Relaxed structures: amorphous Sb15Ge9S44Te32

A learned potential made each cell by melting and quenching, and DFT then relaxed it at 0 K.

A cell of the glass, with its volume free (Ge9S43Sb14Te31), relaxed in r2SCAN+rVV10:
97
Lattice="14.2322 0 0 0 14.2322 0 0 0 14.2322" pbc="T T T"
Te 11.705 9.501 0.01
S 8.185 9.854 0.675
Sb 4.91 14.226 0.74
Te 9.987 5.724 0.791
Te 13.604 1.448 1.115
Te 5.978 2.657 1.056
Te 13.899 7.48 1.174
S 2.024 11.735 1.17
Te 7.049 6.075 1.477
Te 8.772 2.433 1.624
S 12.78 11.622 1.649
S 1.634 4.219 1.86
Te 9.032 13.913 2.091
S 4.766 10.328 2.255
Ge 6.905 9.657 2.452
Sb 13.533 4.941 2.656
Te 1.544 0.909 2.818
Ge 0.525 11.468 2.766
Te 12.096 2.333 3.224
S 5.287 14.028 3.176
S 7.216 7.59 3.322
Te 10.682 6.171 3.469
S 1.005 9.495 3.673
Ge 2.327 4.954 3.841
S 3.789 6.63 3.832
Te 11.01 8.869 3.841
Ge 5.365 11.875 3.753
S 7.532 11.222 3.921
S 0.517 13.351 4.045
S 10.213 0.003 4.162
S 3.647 3.347 4.691
Sb 5.437 5.068 4.817
S 0.412 5.561 4.814
S 7.805 2.528 5.173
Sb 13.596 9.045 5.545
S 12.642 11.309 5.473
S 4.152 11.913 5.603
Te 8.24 0.222 5.796
S 11.269 3.667 5.834
S 6.255 8.627 5.96
Sb 3.761 9.536 6.196
S 8.564 5.762 6.492
Ge 9.172 3.601 6.599
S 12.174 0.21 6.694
Te 9.794 11.3 6.79
Te 3.171 1.186 7.098
S 0.383 2.814 7.133
Sb 0.183 12.293 7.059
S 4.947 5.316 7.26
S 1.215 10.08 7.341
Te 5.882 1.12 7.773
Sb 12.294 2.407 7.83
Te 10.927 8.589 7.849
Ge 6.959 5.875 8.022
Ge 6.523 9.401 7.968
S 7.687 11.335 8.149
Te 1.88 6.447 8.347
S 4.462 10.023 8.539
S 9.198 2.752 8.618
Sb 11.085 13.249 8.565
S 2.385 13.873 8.788
Te 11.825 6.166 8.987
S 13.047 11.868 9.082
Sb 0.638 4.073 9.287
S 7.237 7.677 9.292
Te 7.093 3.874 9.895
Te 14.095 7.395 9.968
Sb 5.718 13.496 9.998
S 2.537 2.886 10.322
Te 10.121 9.86 10.306
Ge 1.435 0.958 10.43
S 13.497 1.38 10.356
S 8.088 13.862 10.599
S 2.983 8.852 11.08
Sb 2.059 11.565 11.15
Te 5.478 5.794 11.409
S 6.746 9.911 11.466
S 5.043 1.05 11.568
Te 10.838 3.41 11.627
S 8.718 4.489 11.798
Te 12.105 13.597 11.839
Te 10.796 7.85 12.084
S 1.897 14.003 12.247
Ge 4.718 9.706 12.287
Sb 7.337 1.045 12.509
S 1.927 5.646 12.503
S 0.211 10.691 12.54
S 3.982 11.757 12.675
Te 10.326 11.648 12.945
Te 1.705 7.983 13.126
Sb 7.354 8.131 13.279
Te 3.935 4.648 13.403
Te 10.583 1.223 13.476
Te 12.788 5.409 13.846
S 4.998 8.315 13.994
S 7.008 13.319 14.023
Sb 0.086 12.678 14.06

A cell of the glass, with its volume free (Ge9S45Sb16Te33), relaxed in r2SCAN+rVV10:
103
Lattice="14.6377 0 0 0 14.6377 0 0 0 14.6377" pbc="T T T"
Te 1.731 10.865 0.759
Te 13.009 8.157 0.852
S 1.932 0.878 0.957
Te 6.765 7.421 1.346
Sb 10.078 0.488 1.547
S 3.169 4.378 1.585
S 7.197 3.7 1.738
S 11.261 4.144 1.842
S 4.404 12.905 1.766
Ge 6.241 1.716 1.891
Ge 13.454 3.72 1.899
S 13.86 13.011 1.94
S 7.669 0.014 2.227
Ge 0.381 0.226 2.41
Ge 3.387 0.022 2.494
Sb 7.999 10.883 2.498
S 9.932 12.376 2.747
S 1.308 9.953 2.834
S 13.358 1.656 2.893
Te 2.535 6.183 3.028
Te 4.709 8.154 3.103
S 14.267 5.32 3.173
S 8.943 6.186 3.359
S 4.701 1.553 3.495
S 12.566 10.127 3.741
Ge 7.785 4.352 3.783
S 9.13 9.329 3.915
Sb 14.333 11.824 4.063
S 1.786 14.398 4.114
Sb 10.984 4.853 4.197
Te 6.116 12.048 4.538
S 9.331 3.048 4.743
Sb 10.664 11.248 4.813
S 12.274 13.504 4.873
S 5.99 4.829 5.007
Te 1.038 3.873 5.11
S 0.704 7.652 5.332
Sb 6.531 7.227 5.393
Te 7.951 14.294 5.567
Te 13.143 2.534 5.747
S 2.768 10.707 5.939
Ge 1.119 9.44 6.604
S 2.857 3.026 6.687
Te 6.94 10.512 6.673
S 4.533 7.234 6.842
S 13.704 10.333 6.916
S 4.069 14.18 6.873
Te 9.198 6.133 7.061
Te 12.281 14.198 7.173
Sb 1.264 6.19 7.255
Sb 2.053 0.849 7.412
Te 10.128 8.661 7.604
Te 6.374 2.201 7.706
Sb 4.234 9.575 7.77
Te 9.013 1.271 7.922
S 13.498 6.303 7.915
S 12.175 2.915 8.014
Te 8.121 13.132 8.089
S 1.716 8.549 8.555
Te 11.071 12.121 8.607
Te 6.472 4.745 8.887
Ge 13.275 4.482 9.139
Te 13.838 11.081 9.218
Sb 4.681 14.142 9.282
S 3.262 12.057 9.488
S 0.585 3.454 9.582
S 2.896 1.132 9.739
Te 9.271 4.803 9.905
S 3.251 5.884 10.037
Te 10.167 9.202 10.32
S 14.01 14.521 10.286
Te 5.828 8.457 10.367
Te 12.865 8.863 10.723
Te 6.797 10.987 10.827
Ge 1.604 4.757 11.076
S 10.739 0.623 11.184
Te 11.846 4.242 11.312
Te 5.674 4.732 11.548
Sb 2.75 7.829 11.571
S 0.429 6.463 11.825
Sb 3.481 11.668 11.898
Sb 12.365 13.554 11.87
S 7.421 0.07 11.999
Sb 0.871 0.11 12.235
S 1.109 12.21 12.391
S 4.139 13.981 12.386
Te 8.213 4.171 12.537
S 2.402 3.565 12.761
Ge 9.394 0.39 12.928
Te 11.942 6.523 13.221
Te 9.168 7.036 13.49
Te 7.757 10.876 13.546
S 3.701 6.962 13.609
S 13.514 0.096 13.682
Te 5.756 8.659 13.753
Te 14.137 10.054 13.918
Te 10.262 9.724 13.992
Sb 6.022 13.959 14.002
S 9.649 2.089 14.343
S 10.093 13.425 14.351
S 5.289 1.608 14.524
S 14.295 3.446 14.546
Sb 1.535 5.159 14.495

A cell of the glass, with its volume free (Ge9S43Sb14Te31), relaxed in r2SCAN+rVV10:
97
Lattice="14.2064 0 0 0 14.2064 0 0 0 14.2064" pbc="T T T"
Ge 9.881 3.709 0.122
S 0.5 3.776 0.115
Te 13.629 13.038 0.113
Te 2.493 0.924 0.238
Sb 0.703 6.209 0.326
Ge 7.146 5.878 0.708
S 7.75 0.558 0.986
S 11.449 2.449 1.024
S 8.314 7.718 1.008
Sb 4.057 3.984 1.569
S 8.211 4.091 1.59
S 5.16 6.209 1.653
S 12.934 6.227 1.807
Te 12.741 11.123 1.832
Te 8.501 12.615 1.987
Te 0.425 0.533 2.233
Sb 13.32 3.72 2.202
Te 5.516 10.01 2.613
Te 1.358 11.567 2.709
Te 2.09 8.76 2.843
S 5.536 3.116 3.36
S 9.34 9.91 3.414
Sb 7.988 7.83 3.537
Te 6.151 12.58 3.483
Sb 11.043 14.088 3.812
Te 1.901 4.305 4.044
Sb 0.124 7.193 4.249
Te 2.51 1.237 4.338
Te 9.011 2.44 4.326
S 10.085 6.557 4.326
S 12.778 9.126 4.479
S 12.729 1.397 4.94
Te 2.917 12.595 4.871
Te 4.639 4.582 5.1
Te 4.742 9.114 5.106
S 11.842 12.103 5.144
Te 11.495 3.469 5.169
S 9.339 0.375 5.495
Ge 11.227 7.97 5.603
Sb 8.744 10.783 5.652
S 5.977 0.947 6.012
S 7.004 9.011 6.114
S 1.508 7.959 6.302
Te 7.454 4.686 6.459
S 12.423 6.512 6.905
S 10.096 9.215 7.037
Sb 0.76 11.027 6.973
S 11.873 12.625 7.13
Te 2.124 1.399 7.267
Te 0.348 3.504 7.347
Sb 5.49 13.17 7.411
S 13.8 13.201 7.514
Ge 14.079 7.755 7.8
Sb 5.803 2.512 7.898
Sb 2.855 5.914 7.931
S 4.419 7.813 8.123
S 7.75 12.632 8.311
S 13.436 9.725 8.55
S 2.662 11.342 8.52
Te 12.461 2.341 8.671
S 8.111 2.131 8.781
Te 7.297 6.259 8.793
S 4.869 0.347 9.29
Te 9.765 5.007 9.258
S 0.998 6.688 9.406
Ge 8.162 0.122 9.683
Sb 3.324 9.293 9.84
S 10.405 0.041 9.906
S 3.82 4.662 9.99
S 11.216 6.761 10.173
S 5.474 10.441 10.172
Te 1.97 1.059 10.402
S 9.768 10.707 10.539
Te 1.752 3.755 10.999
Te 13.546 1.641 11.184
S 12.932 12.169 11.247
Ge 10.753 12.565 11.286
S 7.835 8.063 11.641
S 7.077 14.086 11.626
Sb 12.863 9.7 11.651
Sb 12.026 5.128 11.814
Te 4.171 6.759 11.976
Te 2.2 11.659 11.993
Ge 6.165 9.536 12.08
Te 6.527 5.11 12.387
S 13.8 6.783 12.418
S 9.209 2.581 12.49
Ge 9.075 9.783 12.477
S 0.9 9.748 12.768
Ge 8.598 0.507 13.132
S 7.36 10.969 13.305
Te 5.371 2.825 13.405
S 10.27 13.24 13.366
S 10.38 5.717 13.54
S 4.655 8.671 13.451
Te 11.116 9.409 14.031
Te 3.713 12.699 14.069

A cell of the glass, with its volume free (Ge9S45Sb16Te33), relaxed in r2SCAN+rVV10:
103
Lattice="14.6601 0 0 0 14.6601 0 0 0 14.6601" pbc="T T T"
S 14.351 5.494 0.079
Te 13.982 8.684 0.151
Te 10.444 1.107 0.286
S 5.611 12.976 0.586
Te 7.925 5.565 0.85
S 14.415 2.109 0.988
Ge 4.131 11.423 1.232
Sb 7.372 11.404 1.198
Te 5.309 5.168 1.264
Te 11.246 3.822 1.522
S 2.378 4.188 1.539
Te 7.5 1.541 1.685
Te 11.675 8.066 1.817
S 5.535 9.776 1.761
Te 11.946 14.011 1.752
Sb 2.814 1.873 2.12
Sb 14.585 4.275 2.223
Te 1.297 8.463 2.182
S 13.942 11.639 2.841
Sb 1.25 13.3 2.762
Te 5.42 2.917 3.04
S 3.167 11.861 3.211
Te 8.823 8.22 3.318
Sb 10.48 11.951 3.293
S 8.092 12.556 3.386
Ge 11.137 3.655 4.045
Te 8.748 0.933 4.072
S 1.793 2.583 4.42
Te 14.491 8.041 4.382
S 12.762 2.193 4.58
Te 7.561 6.126 4.569
S 11.582 5.725 4.792
S 4.586 0.292 4.894
Te 3.505 5.23 4.916
S 9.149 3.135 4.953
Te 13.735 10.701 5.026
S 0.927 13.724 5.116
S 11.256 13.243 5.216
Te 5.166 7.405 5.328
Te 10.009 9.272 5.715
Sb 2.398 0.887 6.063
S 0.145 4.607 6.457
Ge 13.295 2.932 6.608
Sb 6.128 14.452 6.716
Te 7.526 9.766 6.824
Sb 2.15 10.968 7.006
Te 6.502 3.29 7.2
Sb 10.826 5.757 7.163
Sb 9.777 12.854 7.175
S 5.191 12.13 7.342
Te 3.831 3.985 7.365
S 14.432 1.376 7.689
S 11.449 3.47 7.735
S 12.745 7.181 7.976
Te 6.908 7.426 8.146
S 0.16 9.946 8.098
S 10.84 0.124 8.23
Sb 13.147 13.917 8.255
Ge 14.386 5.717 8.359
Te 11.285 10.84 8.491
S 1.936 12.999 8.469
S 3.528 9.569 8.56
S 4.901 0.561 8.714
S 1.704 6.647 8.827
Ge 4.108 13.162 9.018
Ge 1.6 8.82 9.39
S 14.135 4.056 9.822
Te 7.15 4.185 9.812
S 8.104 12.646 9.982
S 8.307 8.069 10.091
Sb 6.408 10.819 10.259
S 10.641 5.409 10.433
S 13.33 14.445 10.62
S 2.379 0.3 10.921
S 4.779 7.352 10.922
Sb 11.231 7.777 10.966
S 4.612 12.357 11.024
Te 4.908 3.295 11.13
Ge 12.673 4.883 11.246
Te 10.544 11.641 11.161
Sb 0.635 13.219 11.43
S 1.214 9.268 11.533
Te 7.591 14.465 11.644
S 12.909 10.911 11.838
S 13.388 6.889 11.85
Sb 6.966 7.667 12.17
S 1.458 3.212 12.54
Sb 3.433 9.678 12.64
S 6.853 10.135 12.619
S 12.408 3.226 12.733
Te 3.851 5.959 12.665
Ge 2.019 1.071 12.977
Te 8.45 4.116 13.08
S 9.912 7.283 13.056
Te 6.365 2.333 13.403
Te 9.187 13.367 13.631
S 0.34 14.417 13.618
Ge 14.354 3.461 13.836
S 3.222 7.838 14.231
Te 13.199 11.335 14.2
S 3.757 0.987 14.292
S 2.465 11.194 14.426
Te 10.134 9.185 14.501

A cell of the glass, with its volume free (Ge9S43Sb14Te31), relaxed in r2SCAN+rVV10:
97
Lattice="14.1634 0 0 0 14.1634 0 0 0 14.1634" pbc="T T T"
S 1.474 2.022 0.033
Te 1.495 7.554 0.172
S 12.051 3.03 0.52
Te 6.73 4.514 1.25
Te 2.642 5.268 1.392
S 12.91 14.076 1.395
S 13.672 7.848 1.64
Sb 3.118 10.207 1.56
Te 5.192 2.229 1.846
S 9.408 0.746 1.913
Te 10.156 11.584 1.86
Ge 11.465 1.525 2.041
Te 5.959 8.764 2.071
S 0.58 11.233 2.152
Te 10.229 8.882 2.321
Te 7.404 11.927 2.254
S 3.984 12.18 2.828
Te 0.386 4.725 2.945
Ge 0.303 9.257 3.218
Te 5.013 6.31 3.298
Te 1.102 2.136 3.437
Te 9.105 5.24 3.504
S 2.47 8.697 3.498
Sb 1.796 12.774 3.888
S 11.592 2.359 4.093
Te 5.837 1.085 4.271
Sb 9.109 1.717 4.251
S 7.391 10.908 4.435
S 13.203 9.373 5.004
S 13.079 13.406 4.982
Te 7.269 6.433 5.186
Sb 11.564 11.451 5.239
Te 3.442 4.411 5.328
Te 11.273 5.783 5.412
Sb 4.157 10.278 5.364
S 9.695 13.663 5.419
S 1.933 11.325 5.803
Sb 7.455 12.851 5.986
Te 2.025 2.159 6.107
Sb 6.329 3.651 6.368
Te 0.6 6.327 6.5
Te 10.681 8.116 6.686
S 4.041 8.301 6.834
S 8.784 3.013 6.947
S 4.779 11.927 7.255
Ge 13.009 13.562 7.256
Te 12.085 2.945 7.626
S 8.28 11.142 7.642
S 12.184 11.515 7.67
S 5.629 1.491 7.808
Sb 3.035 5.602 7.931
Te 0.216 8.58 8.076
S 0.792 14.069 8.098
S 8.88 7.671 8.238
S 11.464 0.709 8.268
Sb 8.038 1.211 8.512
S 6.015 5.049 8.467
Ge 6.329 11.209 8.722
S 2.739 3.319 8.777
Sb 3.312 9.636 8.797
S 13.724 3.537 9.271
Sb 9.615 5.568 9.364
S 5.655 9.428 9.809
Sb 5.188 3.118 9.857
Te 0.714 12.175 9.93
S 11.785 6.56 10.146
S 3.069 12.728 10.116
S 6.35 13.061 10.066
Te 1.728 7.664 10.245
S 7.648 2.545 10.496
S 11.819 9.855 10.637
Sb 10.279 11.845 10.61
Ge 12.583 4.634 10.868
S 10.724 3.441 11.388
S 8.322 6.196 11.438
S 8.415 10.497 11.681
Sb 1.2 2.593 11.776
S 13.373 1.063 11.866
Ge 6.906 12.098 12.01
Te 9.595 0.384 12.326
Te 1.288 10.454 12.301
Ge 3.561 13.129 12.3
Te 4.203 4.501 12.371
S 0.002 4.756 12.396
Te 4.209 7.279 12.401
Te 4.702 1.265 12.545
Ge 9.459 4.764 12.722
S 11.216 12.764 12.652
Te 12.672 9.559 12.847
S 4.992 11.455 12.988
S 1.779 12.581 13.546
S 7.697 13.601 13.464
Te 6.662 7.852 13.731
S 8.274 3.267 13.84
Te 10.001 8.169 13.775
Ge 13.504 1.446 14.03
S 10.833 5.931 14.119

A cell of the glass, with its volume free (Ge9S45Sb16Te33), relaxed in r2SCAN+rVV10:
103
Lattice="14.6154 0 0 0 14.6154 0 0 0 14.6154" pbc="T T T"
Sb 5.284 0.497 0.334
Sb 9.879 4.353 0.714
S 11.278 2.216 0.908
S 6.622 12.093 0.949
Te 7.03 7.889 1.125
S 3.586 13.21 1.145
Te 11.809 7.94 1.421
Te 1.495 14.325 1.442
Sb 14.413 4.698 1.67
Sb 9.033 11.392 1.699
S 9.701 13.747 2
Te 6.186 4.368 2.088
S 2.228 5.047 2.053
Sb 2.209 10.152 2.2
Te 13.917 11.983 2.348
S 0.515 8.322 2.502
S 3.949 8.28 2.453
S 14.335 2.467 2.713
Ge 2.236 7.024 3.078
Te 11.706 10.235 3.053
Te 4.469 2.381 3.196
Sb 11.952 0.021 3.828
Te 6.622 0.686 3.855
Te 8.952 7.925 4.301
Sb 4.802 13.131 4.44
S 2.727 0.42 4.58
Te 13.281 6.364 4.559
S 2.629 10.742 4.567
S 10.168 1.474 4.831
Ge 14.074 2.662 4.905
Te 7.353 11.658 5
Sb 0.661 12.153 4.999
Te 8.214 5.393 5.337
Te 5.539 5.647 5.25
S 2.419 6.977 5.343
Te 11.918 4.077 5.406
S 13.638 0.626 5.62
Te 11.152 12.518 5.563
S 1.33 3.574 5.705
S 13.834 10.251 5.665
Te 6.311 9.102 5.777
Te 8.868 14.19 5.835
Ge 0.695 5.706 6.021
S 10.495 8.452 6.065
Ge 3.367 0.506 6.719
S 4.635 13.321 6.924
S 4.703 2.238 7.121
S 8.149 2.858 7.433
Te 4.123 9.38 7.539
S 1.368 0.744 7.786
Sb 0.384 9.71 7.766
S 1.411 11.952 7.918
Sb 8.937 8.418 8.043
S 0.389 6.025 8.178
Te 5.255 5.724 8.335
S 9.292 10.809 8.437
Sb 13.728 12.838 8.461
Sb 9.838 1.547 8.604
S 13.328 2.516 8.664
Sb 12.67 4.947 8.679
Sb 3.485 3.464 8.851
Te 8.281 4.718 9.201
S 13.075 10.533 9.152
S 11.019 7.682 9.36
Te 5.577 10.526 9.598
Ge 1.462 0.373 9.992
S 8.017 0.62 9.984
S 10.3 3.598 10.024
S 3.433 14.139 10.468
S 5.037 2.858 10.746
S 14.388 13.722 10.657
Ge 13.806 2.843 10.798
Sb 9.827 10.681 10.849
S 10.998 13.015 10.795
Te 5.02 6.813 11.009
S 7.968 8.393 10.987
S 13.569 5.024 11.056
Te 14.525 8.679 11.052
S 1.328 2.247 11.195
Te 9.694 6.746 11.164
Te 3.511 10.871 11.411
Ge 9.026 13.847 11.389
S 7.813 11.952 11.538
Ge 4.336 1.038 11.861
Te 3.017 5.203 11.921
S 12.394 1.702 12.115
S 5.935 14.369 12.662
Te 1.328 7.179 13.015
Te 13.563 10.102 13.162
S 9.185 0.322 13.318
S 8.513 4.005 13.329
Te 3.622 8.992 13.487
Te 1.198 11.657 13.67
S 3.401 1.691 13.793
S 11.659 5.087 13.804
S 0.554 14 13.835
Ge 12.563 3.033 13.889
Te 6.229 3.543 14.04
S 10.244 11.399 14.15
S 0.134 3.276 14.234
Te 6.496 10.161 14.167
Te 9.532 7.789 14.483
Sb 10.988 13.724 14.455
